Relaxed point defects in InGa3Sb4 (P-43m)

Each is one defect in a periodic cell, named by the atoms that it adds and removes. Nearby atoms may have rearranged, and its site needn't be the most stable one. Unless it was free, the lattice is the bulk crystal's, which may come from another functional.

Mn in place of one In atom (Ga18In5MnSb24, charge -4, atomic moments summing to 3 μB), relaxed in r2SCAN+rVV10:
48
Lattice="-6.2118 -6.2118 6.2118 -6.2118 6.2118 6.2118 -6.2118 0 -12.4236" pbc="T T T"
Sb -7.76 -1.536 -10.872
Ga -9.299 -0.042 -9.329
Sb -10.818 -1.628 -7.811
Sb -7.804 1.592 -7.847
Ga -9.334 3.118 -6.286
Ga -9.343 -3.131 -6.183
In -6.198 0.001 -6.223
Mn -12.439 6.161 -6.194
Sb -10.917 -4.699 -4.738
Sb -7.829 -1.577 -4.598
Sb -10.818 1.615 -4.619
Ga -12.371 -3.137 -3.163
Ga -6.23 -3.084 -3.088
Ga -9.301 0.047 -3.091
Ga -3.057 0.034 -3.093
Ga -12.475 3.107 -3.128
Sb -7.841 -4.604 -1.592
Sb -10.826 -1.573 -1.615
Sb -4.584 -1.61 -1.612
Sb -14.062 1.587 -1.614
Sb -7.795 1.641 -1.585
Sb -10.816 4.602 -1.638
Sb -17.102 -1.5 -1.531
Ga -9.318 -3.062 -0.004
In -12.455 -0.003 0.005
In -6.191 -0.007 0.002
Ga -9.317 3.142 0.001
Sb -10.814 -4.592 1.602
Sb -14.061 -1.623 1.603
Sb -7.823 -1.583 1.621
Sb -10.841 1.63 1.596
Sb -4.565 1.593 1.598
Sb -7.799 4.59 1.631
Ga -15.569 0.048 3.046
Ga -12.412 -3.067 3.093
Ga -6.251 -3.141 3.146
Ga -9.32 0.049 3.099
Ga -6.133 3.116 3.128
Sb -10.804 -1.575 4.606
Sb -7.808 1.633 4.62
Sb -7.71 -4.734 4.695
Ga -9.264 -3.151 6.143
In -12.436 0.007 6.215
In -6.214 -0.021 6.21
Ga -9.302 3.126 6.262
Sb -7.817 -1.638 7.801
Sb -10.822 1.595 7.837
Ga -9.327 -0.051 9.314

Mn in place of one In atom (Ga18In5MnSb24, charge -3, atomic moments summing to 3.5 μB), loosely relaxed in r2SCAN+rVV10:
48
Lattice="-6.2118 -6.2118 6.2118 -6.2118 6.2118 6.2118 -6.2118 0 -12.4236" pbc="T T T"
Sb -10.816 -1.622 -7.809
Sb -7.8 1.602 -7.843
Ga -9.349 3.128 -6.29
Ga -9.352 -3.137 -6.16
In -6.194 0.018 -6.22
Mn -12.435 6.148 -6.192
Sb -10.889 -4.752 -4.714
Sb -7.825 -1.564 -4.604
Sb -10.827 1.624 -4.625
Ga -12.359 -3.158 -3.178
Ga -6.214 -3.066 -3.106
Ga -9.323 0.042 -3.103
Ga -3.071 0.019 -3.085
Ga -12.481 3.121 -3.133
Sb -7.83 -4.572 -1.614
Sb -10.83 -1.584 -1.618
Sb -4.581 -1.618 -1.593
Sb -14.059 1.611 -1.613
Sb -7.8 1.61 -1.594
Sb -10.824 4.596 -1.621
Ga -9.318 -3.05 -0.004
In -12.456 0.004 -0.012
In -6.182 -0.001 0.005
Ga -9.316 3.114 0
Sb -1.548 -1.509 1.546
Sb -10.8 -4.58 1.608
Sb -14.044 -1.623 1.592
Sb -7.81 -1.58 1.616
Sb -10.847 1.62 1.594
Sb -4.575 1.614 1.598
Sb -7.811 4.6 1.614
Ga -12.422 -3.082 3.104
Ga -15.549 0.014 3.079
Ga -9.326 0.041 3.093
Ga -3.095 -0.029 3.095
Ga -6.145 3.132 3.131
Ga -6.255 -3.148 3.154
Sb -10.815 -1.57 4.603
Sb -7.803 1.614 4.608
Sb -7.71 -4.751 4.694
Ga -9.263 -3.142 6.135
In -12.44 0.024 6.215
In -6.216 -0.026 6.214
Ga -9.286 3.109 6.266
Sb -7.815 -1.642 7.805
Sb -10.82 1.598 7.836
Ga -9.326 -0.049 9.321
Sb -10.903 -1.479 10.895

Mn in place of one In atom (Ga18In5MnSb24, charge -1, atomic moments summing to 4.4 μB), relaxed in r2SCAN+rVV10:
48
Lattice="-6.2118 -6.2118 6.2118 -6.2118 6.2118 6.2118 -6.2118 0 -12.4236" pbc="T T T"
Sb -7.82 1.606 -7.829
Ga -9.34 -3.126 -6.192
In -6.215 0.002 -6.225
Ga -9.338 3.125 -6.249
Sb -10.876 -4.666 -4.668
Sb -7.817 -1.602 -4.613
Sb -10.818 1.613 -4.614
Ga -12.404 -3.13 -3.137
Ga -6.208 -3.095 -3.103
Ga -9.319 0.005 -3.111
Ga -3.085 0.031 -3.091
Ga -12.452 3.12 -3.128
Sb -7.81 -4.604 -1.604
Sb -10.822 -1.606 -1.615
Sb -4.592 -1.599 -1.604
Sb -14.039 1.607 -1.612
Sb -7.809 1.604 -1.6
Sb -10.819 4.611 -1.619
Ga -9.317 -3.097 -0.002
In -12.434 -0.001 -0.014
In -6.198 -0.001 0.007
Ga -9.317 3.118 -0.003
Sb -10.821 -4.605 1.599
Sb -14.041 -1.599 1.598
Sb -7.809 -1.604 1.61
Sb -10.825 1.605 1.595
Sb -4.591 1.606 1.607
Sb -7.814 4.612 1.612
Ga -12.428 -3.096 3.097
Ga -6.229 -3.131 3.13
Ga -15.548 0.032 3.087
Ga -9.316 0.005 3.104
Ga -3.083 -0.036 3.085
Ga -6.182 3.12 3.118
Sb -10.814 -1.605 4.605
Sb -4.604 -1.608 4.606
Sb -7.814 1.612 4.606
Sb -7.755 -4.667 4.664
Sb -4.678 4.672 4.669
Mn -6.21 -6.2 6.211
Ga -9.291 -3.126 6.186
In -12.416 0 6.217
In -6.21 -0.002 6.208
Ga -9.295 3.124 6.24
Sb -7.745 4.671 7.746
Sb -7.817 -1.605 7.813
Sb -10.812 1.606 7.821
Ga -9.338 -0.033 9.333

Mn in place of one In atom (Ga18In5MnSb24, charge +1, atomic moments summing to 3.2 μB), loosely relaxed in r2SCAN+rVV10:
48
Lattice="-6.2118 -6.2118 6.2118 -6.2118 6.2118 6.2118 -6.2118 0 -12.4236" pbc="T T T"
Sb -7.833 1.619 -7.804
Ga -9.32 -3.136 -6.249
In -6.224 -0.003 -6.207
Ga -9.32 3.155 -6.214
Sb -10.865 -4.706 -4.694
Sb -7.838 -1.627 -4.626
Sb -10.805 1.631 -4.624
Ga -12.442 -3.164 -3.151
Ga -12.391 3.177 -3.161
Ga -9.315 -0.007 -3.113
Ga -3.12 -0.031 -3.095
Ga -6.208 3.099 -3.099
Sb -14.007 1.643 -1.67
Sb -7.823 -4.61 -1.626
Sb -10.817 -1.643 -1.643
Sb -4.644 -1.6 -1.599
Sb -17.035 -1.457 -1.551
Sb -7.807 1.587 -1.593
Sb -10.809 4.628 -1.6
In -12.418 0.008 -0.064
Ga -9.319 -3.122 -0.004
Ga -9.314 3.098 -0.003
In -6.213 0.001 0.057
Sb -10.813 -4.612 1.618
Sb -13.987 -1.597 1.589
Sb -7.817 -1.646 1.641
Sb -1.604 -1.457 1.555
Sb -10.82 1.589 1.589
Sb -7.817 4.632 1.595
Sb -4.626 1.643 1.657
Ga -6.195 -3.169 3.146
Ga -15.513 -0.032 3.086
Ga -9.318 -0.005 3.108
Ga -3.142 0.011 3.143
Ga -12.427 3.099 3.091
Ga -6.234 3.176 3.148
Sb -10.798 -1.624 4.617
Sb -4.626 -1.612 4.618
Sb -7.821 1.632 4.616
Sb -7.781 -4.708 4.701
Ga -9.314 -3.129 6.237
In -12.407 0.003 6.195
In -6.208 0.024 6.207
Ga -9.308 3.155 6.204
Mn -6.212 6.164 6.21
Sb -7.794 -1.608 7.796
Sb -10.797 1.618 7.805
Ga -9.278 0.003 9.276

Mn in place of one In atom (Ga18In5MnSb24, atomic moments summing to 3.9 μB), relaxed in HSE06:
48
Lattice="-6.2118 -6.2118 6.2118 -6.2118 6.2118 6.2118 -6.2118 0 -12.4236" pbc="T T T"
Sb -7.811 -1.481 -10.822
Sb -7.846 1.625 -7.806
Ga -9.34 -3.163 -6.22
In -6.246 -0.009 -6.226
Ga -9.336 3.174 -6.222
Sb -10.834 -4.719 -4.618
Sb -7.84 -1.633 -4.622
Sb -10.817 1.636 -4.625
Ga -12.417 -3.162 -3.134
Ga -9.325 0.003 -3.128
Ga -3.137 0.005 -3.139
Ga -6.209 3.105 -3.108
Ga -12.408 3.167 -3.136
Sb -7.792 -4.607 -1.588
Sb -10.817 -1.625 -1.632
Sb -4.623 -1.589 -1.617
Sb -17.036 -1.481 -1.595
Sb -14.009 1.623 -1.644
Sb -7.816 1.591 -1.608
Sb -10.806 4.621 -1.596
Ga -9.319 -3.108 -0.003
In -12.411 0.002 -0.029
In -6.22 -0.002 0.025
Ga -9.313 3.1 -0.002
Sb -10.844 -4.611 1.58
Sb -14.011 -1.589 1.608
Sb -7.817 -1.626 1.627
Sb -10.812 1.594 1.602
Sb -4.625 1.625 1.63
Sb -7.821 4.624 1.594
Ga -6.22 -3.167 3.128
Ga -15.495 0.003 3.133
Ga -9.308 0.005 3.123
Ga -3.152 0.008 3.146
Ga -12.425 3.102 3.101
Ga -6.214 3.168 3.128
Sb -7.808 -4.719 4.625
Sb -10.798 -1.626 4.615
Sb -4.632 -1.635 4.623
Sb -7.809 1.638 4.617
Ga -9.296 -3.157 6.203
In -12.388 -0.002 6.217
In -6.209 0.014 6.208
Ga -9.292 3.175 6.209
Mn -6.211 6.208 6.208
Sb -7.789 -1.634 7.788
Sb -10.782 1.625 7.806
Ga -9.27 -0.005 9.271

Mn in place of one In atom (Ga18In5MnSb24, charge -1, atomic moments summing to 4.5 μB), relaxed in HSE06:
48
Lattice="-6.2118 -6.2118 6.2118 -6.2118 6.2118 6.2118 -6.2118 0 -12.4236" pbc="T T T"
Sb -7.818 1.604 -7.832
Ga -9.334 -3.121 -6.19
In -6.212 0.002 -6.229
Ga -9.334 3.119 -6.248
Sb -10.862 -4.648 -4.654
Sb -7.81 -1.599 -4.612
Sb -10.821 1.615 -4.614
Ga -12.399 -3.123 -3.128
Ga -6.208 -3.099 -3.103
Ga -9.319 0.008 -3.114
Ga -3.088 0.035 -3.093
Ga -12.454 3.117 -3.123
Sb -7.81 -4.607 -1.601
Sb -10.82 -1.597 -1.608
Sb -4.589 -1.603 -1.608
Sb -14.04 1.605 -1.61
Sb -7.811 1.605 -1.602
Sb -10.816 4.609 -1.621
Ga -9.317 -3.098 -0.002
In -12.436 0 -0.007
In -6.195 0.001 -0.001
Ga -9.317 3.118 -0.002
Sb -10.822 -4.606 1.595
Sb -14.043 -1.602 1.601
Sb -7.811 -1.595 1.601
Sb -10.821 1.605 1.597
Sb -4.592 1.606 1.603
Sb -7.816 4.61 1.615
Ga -12.428 -3.098 3.096
Ga -6.234 -3.122 3.121
Ga -15.546 0.034 3.087
Ga -9.314 0.008 3.108
Ga -3.089 -0.034 3.087
Ga -6.181 3.118 3.116
Sb -7.768 -4.649 4.648
Sb -10.821 -1.601 4.606
Sb -4.605 -1.612 4.605
Sb -7.811 1.616 4.607
Sb -4.656 4.652 4.652
Mn -6.211 -6.207 6.211
Ga -9.296 -3.121 6.183
In -12.419 0.001 6.221
In -6.21 -0.005 6.208
Ga -9.3 3.118 6.241
Sb -7.814 -1.611 7.813
Sb -10.815 1.604 7.826
Sb -7.766 4.65 7.766
Ga -9.333 -0.034 9.33

Mn in place of one In atom (Ga18In5MnSb24, charge +4, atomic moments summing to 2.8 μB), relaxed in HSE06:
48
Lattice="-6.2118 -6.2118 6.2118 -6.2118 6.2118 6.2118 -6.2118 0 -12.4236" pbc="T T T"
Sb -7.837 1.64 -7.819
Ga -9.317 -3.108 -6.255
In -6.224 -0.01 -6.214
Ga -9.323 3.12 -6.171
Sb -10.831 -4.65 -4.653
Sb -7.832 -1.615 -4.619
Sb -10.806 1.597 -4.614
Ga -12.46 -3.131 -3.143
Ga -15.512 -0.013 -3.111
Ga -9.313 -0.014 -3.108
Ga -3.117 -0.01 -3.098
Ga -12.355 3.135 -3.142
Ga -6.205 3.1 -3.095
Sb -7.814 -4.611 -1.617
Sb -10.809 -1.643 -1.636
Sb -4.629 -1.594 -1.608
Sb -17.042 -1.546 -1.566
Sb -7.82 1.601 -1.597
Sb -14.01 1.662 -1.645
Sb -10.808 4.637 -1.605
Ga -9.319 -3.13 -0.003
In -12.411 -0.017 -0.041
In -6.221 -0.017 0.034
Mn -0.001 0 0.002
Ga -9.317 3.114 0
Sb -10.825 -4.61 1.612
Sb -13.999 -1.595 1.603
Sb -7.822 -1.644 1.626
Sb -1.598 -1.552 1.566
Sb -10.811 1.602 1.6
Sb -4.619 1.665 1.638
Sb -7.826 4.642 1.597
Ga -6.175 -3.135 3.132
Ga -15.514 -0.015 3.091
Ga -9.32 -0.02 3.104
Ga -3.118 -0.014 3.103
Ga -12.436 3.101 3.091
Ga -6.28 3.138 3.131
Sb -10.801 -1.62 4.612
Sb -4.617 -1.587 4.612
Sb -7.824 1.594 4.605
Sb -7.802 -4.649 4.651
Ga -9.309 -3.106 6.246
In -12.405 -0.012 6.202
In -6.207 0.021 6.206
Ga -9.307 3.115 6.161
Sb -7.802 -1.578 7.802
Sb -10.796 1.638 7.815

Mn in place of one In atom (Ga18In5MnSb24, charge +2, atomic moments summing to 2.8 μB), relaxed in HSE06:
48
Lattice="-6.2118 -6.2118 6.2118 -6.2118 6.2118 6.2118 -6.2118 0 -12.4236" pbc="T T T"
Sb -7.822 1.615 -7.8
Ga -9.307 -3.103 -6.25
In -6.217 -0.007 -6.206
Ga -9.32 3.131 -6.179
Sb -10.823 -4.646 -4.639
Sb -14.022 -1.593 -4.61
Sb -7.822 -1.614 -4.616
Sb -10.809 1.6 -4.614
Ga -12.452 -3.12 -3.119
Ga -9.305 -0.012 -3.104
Ga -3.125 -0.027 -3.112
Ga -12.365 3.142 -3.13
Ga -6.21 3.088 -3.101
Sb -7.811 -4.609 -1.613
Sb -17.037 -1.55 -1.581
Sb -10.806 -1.627 -1.622
Sb -4.639 -1.592 -1.605
Sb -14.007 1.632 -1.635
Sb -7.807 1.593 -1.594
Sb -10.809 4.627 -1.591
Ga -9.315 -3.126 -0.005
In -12.413 -0.003 -0.04
In -6.218 -0.002 0.032
Ga -9.316 3.093 -0.004
Sb -10.821 -4.608 1.602
Sb -13.991 -1.591 1.596
Sb -7.82 -1.628 1.615
Sb -1.605 -1.559 1.582
Sb -10.819 1.594 1.591
Sb -4.624 1.634 1.633
Sb -7.824 4.631 1.585
Ga -6.184 -3.122 3.111
Ga -15.506 -0.032 3.105
Ga -9.326 -0.017 3.098
Ga -3.118 0.035 3.116
Ga -12.426 3.088 3.091
Ga -6.271 3.144 3.122
Sb -7.809 -4.647 4.638
Sb -10.812 -1.618 4.606
Sb -4.613 -1.599 4.606
Sb -7.824 1.598 4.607
Mn -6.213 -6.208 6.214
Ga -9.322 -3.103 6.242
In -12.411 -0.008 6.195
In -6.209 0.014 6.208
Ga -9.313 3.128 6.17
Sb -10.814 1.613 7.798
Ga -9.303 0.038 9.302

Mn in place of one In atom (Ga18In5MnSb24, charge -2, atomic moments summing to 4.1 μB), relaxed in HSE06:
48
Lattice="-6.2118 -6.2118 6.2118 -6.2118 6.2118 6.2118 -6.2118 0 -12.4236" pbc="T T T"
Sb -7.751 -1.532 -10.874
Ga -9.291 -0.038 -9.339
Sb -7.809 1.589 -7.833
Ga -9.343 3.118 -6.27
Ga -9.337 -3.123 -6.191
In -6.195 0.004 -6.229
Sb -10.858 -4.66 -4.655
Sb -7.812 -1.591 -4.618
Sb -10.817 1.616 -4.613
Ga -12.4 -3.127 -3.136
Ga -6.211 -3.091 -3.104
Ga -9.321 0.015 -3.11
Ga -3.091 0.029 -3.095
Ga -12.468 3.112 -3.128
Sb -7.812 -4.585 -1.599
Sb -10.823 -1.6 -1.611
Sb -4.579 -1.621 -1.608
Sb -14.041 1.584 -1.606
Sb -7.81 1.617 -1.599
Sb -10.816 4.598 -1.629
Ga -9.317 -3.089 -0.001
In -12.438 -0.011 0.006
In -6.195 -0.013 -0.011
Ga -9.318 3.119 -0.002
Sb -10.821 -4.588 1.598
Sb -14.054 -1.62 1.602
Sb -7.81 -1.599 1.608
Sb -10.827 1.621 1.597
Sb -4.591 1.585 1.597
Sb -7.814 4.595 1.621
Ga -12.428 -3.095 3.098
Ga -6.228 -3.125 3.125
Ga -15.538 0.031 3.089
Ga -9.317 0.016 3.105
Ga -6.165 3.112 3.123
Sb -7.769 -4.656 4.645
Sb -10.821 -1.597 4.61
Sb -4.603 -1.6 4.605
Sb -7.815 1.613 4.605
Mn -6.213 -6.186 6.211
Ga -9.295 -3.123 6.184
In -12.435 0.002 6.221
In -6.211 -0.004 6.208
Ga -9.287 3.116 6.258
Sb -7.817 -1.599 7.814
Sb -10.819 1.59 7.822
Ga -9.343 -0.039 9.331
Sb -10.885 -1.529 10.872

Mn in place of one In atom (Ga18In5MnSb24, charge -3, atomic moments summing to 3.7 μB), relaxed in HSE06:
48
Lattice="-6.2118 -6.2118 6.2118 -6.2118 6.2118 6.2118 -6.2118 0 -12.4236" pbc="T T T"
Sb -7.774 -1.53 -10.859
Sb -10.817 -1.624 -7.81
Sb -7.799 1.594 -7.843
Ga -9.341 3.121 -6.285
Ga -9.338 -3.128 -6.166
In -6.19 0.014 -6.222
Mn -12.434 6.174 -6.196
Sb -10.86 -4.712 -4.677
Sb -7.817 -1.564 -4.603
Sb -10.826 1.628 -4.622
Ga -12.368 -3.145 -3.162
Ga -6.207 -3.07 -3.109
Ga -9.323 0.039 -3.106
Ga -3.081 0.02 -3.091
Ga -12.478 3.118 -3.123
Sb -7.82 -4.568 -1.608
Sb -10.826 -1.585 -1.612
Sb -4.58 -1.62 -1.596
Sb -14.058 1.602 -1.607
Sb -7.803 1.606 -1.595
Sb -10.818 4.595 -1.624
Ga -9.317 -3.056 -0.002
In -12.454 -0.001 -0.007
In -6.183 -0.004 0.001
Ga -9.315 3.11 -0.001
Sb -10.807 -4.579 1.603
Sb -14.047 -1.626 1.593
Sb -7.809 -1.58 1.61
Sb -10.841 1.614 1.595
Sb -4.578 1.607 1.597
Sb -7.817 4.597 1.618
Ga -12.429 -3.089 3.103
Ga -6.247 -3.141 3.137
Ga -15.537 0.017 3.088
Ga -9.323 0.037 3.095
Ga -3.098 -0.029 3.097
Ga -6.154 3.125 3.122
Sb -10.822 -1.572 4.599
Sb -7.808 1.617 4.609
Sb -7.746 -4.707 4.662
Ga -9.278 -3.13 6.145
In -12.444 0.016 6.217
In -6.215 -0.025 6.213
Ga -9.293 3.109 6.265
Sb -7.816 -1.639 7.806
Sb -10.823 1.589 7.83
Ga -9.326 -0.044 9.319
Sb -10.881 -1.513 10.871

Mn in place of one In atom (Ga18In5MnSb24, charge +1, atomic moments summing to 3.3 μB), loosely relaxed in HSE06:
48
Lattice="-6.2118 -6.2118 6.2118 -6.2118 6.2118 6.2118 -6.2118 0 -12.4236" pbc="T T T"
Sb -7.829 1.613 -7.808
Ga -9.313 -3.125 -6.252
In -6.221 -0.007 -6.212
Ga -9.314 3.145 -6.216
Sb -10.83 -4.668 -4.658
Sb -7.834 -1.623 -4.622
Sb -10.808 1.632 -4.624
Ga -12.394 3.166 -3.151
Ga -12.445 -3.152 -3.141
Ga -9.317 -0.002 -3.118
Ga -3.126 -0.032 -3.102
Ga -6.207 3.098 -3.099
Sb -14.011 1.632 -1.662
Sb -7.82 -4.607 -1.619
Sb -10.813 -1.634 -1.638
Sb -4.643 -1.605 -1.604
Sb -17.012 -1.488 -1.572
Sb -7.81 1.588 -1.596
Sb -10.807 4.621 -1.601
Ga -9.32 -3.119 -0.002
In -12.417 0.006 -0.05
In -6.213 0.002 0.045
Ga -9.313 3.096 -0.003
Sb -10.817 -4.612 1.612
Sb -13.991 -1.603 1.593
Sb -7.817 -1.637 1.634
Sb -1.626 -1.488 1.576
Sb -10.817 1.59 1.592
Sb -4.623 1.633 1.649
Sb -7.819 4.625 1.599
Ga -6.191 -3.157 3.136
Ga -15.506 -0.035 3.096
Ga -9.315 -0.002 3.112
Ga -3.143 0.011 3.143
Ga -12.428 3.096 3.091
Ga -6.229 3.165 3.14
Sb -10.803 -1.617 4.614
Sb -4.629 -1.608 4.621
Sb -7.819 1.633 4.615
Sb -7.813 -4.672 4.668
Ga -9.323 -3.119 6.238
In -12.412 0 6.201
In -6.21 0.025 6.209
Ga -9.314 3.147 6.202
Mn -6.208 6.168 6.207
Sb -7.794 -1.607 7.794
Sb -10.802 1.613 7.806
Ga -9.278 0.002 9.274

V in place of one In atom (Ga18In5Sb24V, charge +2), relaxed in r2SCAN+rVV10:
48
Lattice="-6.2118 -6.2118 6.2118 -6.2118 6.2118 6.2118 -6.2118 0 -12.4236" pbc="T T T"
Sb -7.706 -1.494 -10.925
Ga -9.31 0.048 -9.316
Sb -7.827 1.634 -7.793
V -12.422 -6.187 -6.21
Ga -9.31 -3.104 -6.249
In -6.228 -0.007 -6.197
Ga -9.328 3.131 -6.17
Sb -10.905 -4.683 -4.692
Sb -7.824 -1.633 -4.604
Sb -10.804 1.588 -4.609
Ga -12.458 -3.106 -3.11
Ga -9.298 -0.016 -3.1
Ga -3.12 -0.026 -3.103
Ga -12.358 3.117 -3.117
Ga -6.222 3.09 -3.105
Sb -7.819 -4.613 -1.626
Sb -10.796 -1.64 -1.625
Sb -4.631 -1.593 -1.597
Sb -14.013 1.634 -1.633
Sb -7.812 1.592 -1.595
Sb -10.812 4.63 -1.595
Ga -9.318 -3.143 -0.001
In -12.4 -0.003 -0.05
In -6.231 -0.009 0.039
Ga -9.314 3.099 -0.002
Sb -10.818 -4.613 1.618
Sb -13.996 -1.585 1.59
Sb -7.836 -1.64 1.622
Sb -10.817 1.592 1.589
Sb -4.625 1.633 1.627
Sb -7.82 4.639 1.585
Ga -6.179 -3.111 3.106
Ga -15.518 -0.027 3.094
Ga -9.337 -0.018 3.097
Ga -12.416 3.086 3.096
Ga -6.277 3.121 3.102
Sb -10.808 -1.636 4.599
Sb -4.587 -1.599 4.585
Sb -7.822 1.587 4.599
Sb -7.733 -4.689 4.698
Ga -9.322 -3.103 6.247
In -12.401 -0.004 6.185
In -6.203 0.005 6.202
Ga -9.301 3.122 6.162
Sb -7.828 -1.587 7.829
Sb -10.807 1.63 7.793
Ga -9.317 0.049 9.307
Sb -10.936 -1.491 10.919

V in place of one In atom (Ga18In5Sb24V, atomic moments summing to 1.9 μB), relaxed in r2SCAN+rVV10:
48
Lattice="-6.2118 -6.2118 6.2118 -6.2118 6.2118 6.2118 -6.2118 0 -12.4236" pbc="T T T"
Ga -9.304 0.003 -9.327
Sb -7.822 1.62 -7.813
Ga -9.328 -3.112 -6.223
In -6.218 -0.001 -6.215
Ga -9.335 3.129 -6.217
Sb -10.875 -4.66 -4.671
Sb -7.822 -1.615 -4.614
Sb -10.81 1.603 -4.61
Ga -12.427 -3.121 -3.127
Ga -9.31 -0.006 -3.105
Ga -3.092 0.007 -3.091
Ga -12.414 3.127 -3.132
Ga -6.213 3.1 -3.107
Sb -7.817 -4.615 -1.617
Sb -10.816 -1.62 -1.618
Sb -4.61 -1.6 -1.607
Sb -14.026 1.624 -1.626
Sb -7.807 1.594 -1.595
Sb -10.814 4.617 -1.61
Ga -9.317 -3.119 -0.004
In -12.429 -0.003 -0.03
In -6.201 -0.002 0.023
Ga -9.317 3.108 -0.003
Sb -1.548 -1.538 1.542
Sb -10.815 -4.614 1.609
Sb -14.02 -1.6 1.599
Sb -7.816 -1.62 1.61
Sb -10.823 1.594 1.59
Sb -4.607 1.625 1.622
Sb -7.819 4.618 1.603
Ga -6.205 -3.12 3.117
Ga -15.539 0.004 3.083
Ga -9.324 -0.007 3.099
Ga -12.421 3.101 3.099
Ga -6.219 3.13 3.125
Sb -10.81 -1.617 4.606
Sb -4.6 -1.598 4.597
Sb -7.82 1.602 4.602
Sb -7.757 -4.659 4.667
V -6.214 -6.2 6.215
Ga -9.303 -3.114 6.216
In -12.414 -0.004 6.206
In -6.21 0.005 6.208
Ga -9.298 3.125 6.208
Sb -7.82 -1.595 7.821
Sb -10.811 1.617 7.807
Ga -9.329 0.004 9.321
Sb -10.88 -1.532 10.881

V in place of one In atom (Ga18In5Sb24V, charge -2, atomic moments summing to 2.9 μB), relaxed in r2SCAN+rVV10:
48
Lattice="-6.2118 -6.2118 6.2118 -6.2118 6.2118 6.2118 -6.2118 0 -12.4236" pbc="T T T"
Sb -7.753 -1.508 -10.851
Ga -9.327 -0.055 -9.306
Sb -10.832 -1.647 -7.792
Sb -7.835 1.603 -7.837
Ga -9.343 3.151 -6.267
Ga -9.349 -3.166 -6.163
In -12.419 -0.008 -6.214
In -6.215 0.007 -6.245
Sb -10.874 -4.761 -4.684
Sb -7.82 -1.59 -4.62
Sb -10.826 1.64 -4.626
Ga -12.38 -3.182 -3.166
Ga -6.211 -3.079 -3.101
Ga -15.519 -0.059 -3.111
Ga -9.327 0.025 -3.127
Ga -3.111 0.03 -3.13
Ga -12.473 3.121 -3.115
Sb -7.795 -4.58 -1.576
Sb -10.828 -1.602 -1.635
Sb -4.586 -1.597 -1.608
Sb -14.046 1.588 -1.608
Sb -7.805 1.603 -1.608
Sb -10.811 4.604 -1.62
Sb -17.094 -1.478 -1.533
Ga -9.313 -3.057 -0.004
In -12.437 -0.012 -0.009
In -6.188 0.009 0.004
V -0.049 0 -0.016
Ga -9.317 3.111 -0.004
Sb -10.831 -4.584 1.569
Sb -14.042 -1.601 1.609
Sb -7.808 -1.576 1.614
Sb -10.831 1.607 1.601
Sb -4.587 1.607 1.619
Sb -7.815 4.604 1.608
Ga -6.245 -3.151 3.128
Ga -12.421 -3.088 3.094
Ga -15.521 0.039 3.114
Ga -9.308 0.034 3.119
Ga -6.159 3.147 3.134
Sb -7.774 -4.71 4.629
Sb -10.809 -1.591 4.61
Sb -7.802 1.639 4.624
Ga -9.282 -3.151 6.163
In -12.41 0.01 6.234
Ga -9.283 3.15 6.265
Sb -7.792 -1.644 7.792
Sb -10.79 1.604 7.832

V in place of one In atom (Ga18In5Sb24V, charge -4, atomic moments summing to 3 μB), relaxed in r2SCAN+rVV10:
48
Lattice="-6.2118 -6.2118 6.2118 -6.2118 6.2118 6.2118 -6.2118 0 -12.4236" pbc="T T T"
Sb -7.707 -1.492 -10.91
Sb -7.805 1.541 -7.868
Sb -10.821 -1.649 -7.797
Ga -9.349 3.113 -6.339
V -12.42 -6.173 -6.211
In -12.423 -0.031 -6.21
In -6.165 0.025 -6.236
Ga -9.335 -3.141 -6.143
Sb -10.874 -4.721 -4.682
Sb -7.803 -1.54 -4.608
Sb -10.829 1.641 -4.634
Ga -12.37 -3.17 -3.15
Ga -6.216 -3.05 -3.092
Ga -3.082 0.037 -3.102
Ga -9.334 0.059 -3.113
Ga -12.507 3.108 -3.127
Sb -7.819 -4.533 -1.577
Sb -10.837 -1.562 -1.617
Sb -4.542 -1.641 -1.604
Sb -14.068 1.566 -1.592
Sb -7.791 1.618 -1.597
Sb -10.819 4.583 -1.638
Ga -9.311 -3.006 0.001
In -12.467 -0.022 0.034
In -6.166 -0.021 -0.03
Ga -9.32 3.114 -0.01
Sb -10.803 -4.547 1.581
Sb -14.09 -1.647 1.603
Sb -7.799 -1.554 1.622
Sb -10.856 1.645 1.593
Sb -4.564 1.573 1.585
Sb -7.812 4.581 1.62
Ga -6.252 -3.157 3.141
Ga -12.425 -3.074 3.088
Ga -3.083 -0.1 3.07
Ga -15.531 0.043 3.102
Ga -9.321 0.067 3.097
Ga -6.139 3.102 3.121
Sb -10.834 -1.551 4.596
Sb -7.81 1.623 4.625
Sb -7.744 -4.714 4.677
Ga -9.294 -3.135 6.133
In -12.458 0.025 6.226
Ga -9.277 3.101 6.317
Sb -7.806 -1.657 7.801
Sb -10.823 1.552 7.86
Ga -9.339 -0.098 9.34
Sb -10.941 -1.487 10.897
